Relaxed crystal structures

SrAu2SnSe4 (I222), relaxed in rev-vdW-DF2:
{"group": "I222", "cell": {"a": 6.82, "b": 7.828, "c": 8.361}, "sites": [["Sr", "2a", 0, 0, 0], ["Au", "4h", 0.5, 0.306, 0], ["Sn", "2d", 0, 0.5, 0], ["Se", "8k", 0.2138, 0.3046, 0.1799]]}

SrSnF6 (R-3), relaxed in rev-vdW-DF2:
{"group": "R-3", "cell": {"a": 7.196, "c": 7.177}, "sites": [["Sn", "3a", 0, 0, 0], ["Sr", "3b", 0, 0, 0.5], ["F", "18f", 0.0671, 0.2402, 0.1751]]}

BaSnF6 (R-3), relaxed in rev-vdW-DF2:
{"group": "R-3", "cell": {"a": 7.438, "c": 7.403}, "sites": [["Sn", "3a", 0, 0, 0], ["Ba", "3b", 0, 0, 0.5], ["F", "18f", 0.0674, 0.2355, 0.1673]]}

SrSnF6 (P42/m), relaxed in rev-vdW-DF2:
{"group": "P4_2/m", "cell": {"a": 5.129, "c": 9.024}, "sites": [["Sr", "2e", 0, 0, 0.25], ["Sn", "2b", 0.5, 0.5, 0], ["F", "4j", 0.1921, 0.2545, 0], ["F", "8k", 0.2722, 0.3339, 0.3498]]}

CaSnF6 (R-3), relaxed in rev-vdW-DF2:
{"group": "R-3", "cell": {"a": 5.448, "c": 15.031}, "sites": [["Sn", "3a", 0, 0, 0], ["Ca", "3b", 0, 0, 0.5], ["F", "18f", 0.0279, 0.3095, 0.0773]]}

MgSnF6 (R-3), relaxed in rev-vdW-DF2:
{"group": "R-3", "cell": {"a": 5.193, "c": 13.891}, "sites": [["Sn", "3a", 0, 0, 0], ["Mg", "3b", 0, 0, 0.5], ["F", "18f", 0.0461, 0.3327, 0.083]]}

YSnF7 (P21), relaxed in rev-vdW-DF2:
{"group": "P2_1", "cell": {"a": 5.92, "b": 5.688, "c": 8.203, "beta": 103.78}, "sites": [["Y", "2a", 0.8484, 0.25, 0.3106], ["Sn", "2a", 0.3185, 0.7597, 0.2263], ["F", "2a", 0.3689, 0.7807, 0.4731], ["F", "2a", 0.2834, 0.7615, 0.9803], ["F", "2a", 0.5182, 0.0436, 0.2338], ["F", "2a", 0.0473, 0.9779, 0.1929], ["F", "2a", 0.1154, 0.4771, 0.2065], ["F", "2a", 0.607, 0.5656, 0.2524], ["F", "2a", -0.0524, -0.0416, 0.4861]]}

Ca4MgSn5F30 (P-1), relaxed in rev-vdW-DF2:
{"group": "P-1", "cell": {"a": 7.927, "b": 9.366, "c": 9.571, "alpha": 80.59, "beta": 108.29, "gamma": 113.51}, "sites": [["Mg", "1a", 0, 0, 0], ["Ca", "2i", 0.4063, 0.2069, 0.6006], ["Ca", "2i", 0.1987, 0.6011, 0.7937], ["Sn", "1d", 0.5, 0, 0], ["Sn", "2i", 0.2881, 0.3865, 0.1942], ["Sn", "2i", 0.1014, 0.8084, 0.3872], ["F", "2i", 0.7679, 0.0572, 0.9854], ["F", "2i", 0.5983, 0.1531, 0.1545], ["F", "2i", 0.5427, 0.8388, 0.154], ["F", "2i", 0.5464, 0.466, 0.1622], ["F", "2i", 0.0344, 0.3096, 0.233], ["F", "2i", 0.3848, 0.548, 0.343], ["F", "2i", 0.1857, 0.2191, 0.0503], ["F", "2i", 0.3734, 0.247, 0.3563], ["F", "2i", 0.2125, 0.5313, 0.0344], ["F", "2i", 0.3653, 0.8902, 0.3667], ["F", "2i", 0.8372, 0.7219, 0.4091], ["F", "2i", 0.1802, 0.9692, 0.5308], ["F", "2i", 0.0216, 0.6412, 0.2495], ["F", "2i", 0.1763, 0.6652, 0.552], ["F", "2i", 0.0246, 0.9452, 0.2163]]}

CaSnF6 (P-31c), relaxed in rev-vdW-DF2:
{"group": "P-31c", "cell": {"a": 5.296, "c": 10.171}, "sites": [["Ca", "2b", 0, 0, 0], ["Sn", "2d", "2/3", "1/3", 0.25], ["F", "12i", 0.3577, 0.0352, 0.1344]]}

SrSnF6 (P-31c), relaxed in rev-vdW-DF2:
{"group": "P-31c", "cell": {"a": 5.467, "c": 10.66}, "sites": [["Sr", "2b", 0, 0, 0], ["Sn", "2d", "2/3", "1/3", 0.25], ["F", "12i", 0.3706, 0.0414, 0.1396]]}

CaSnF6 (P42/m), relaxed in rev-vdW-DF2:
{"group": "P4_2/m", "cell": {"a": 4.995, "c": 8.638}, "sites": [["Ca", "2e", 0, 0, 0.25], ["Sn", "2b", 0.5, 0.5, 0], ["F", "4j", 0.1937, 0.2388, 0], ["F", "8k", 0.2705, 0.3161, 0.3447]]}

CaSnF6 (P21/c), relaxed in rev-vdW-DF2:
{"group": "P2_1/n", "cell": {"a": 5.629, "b": 5.908, "c": 8.166, "beta": 90.18}, "sites": [["Sn", "2a", 0, 0, 0], ["Ca", "2d", 0, 0, 0.5], ["F", "4e", 0.1025, 0.0213, 0.233], ["F", "4e", 0.1792, 0.2815, 0.9494], ["F", "4e", 0.7141, 0.1847, 0.0508]]}
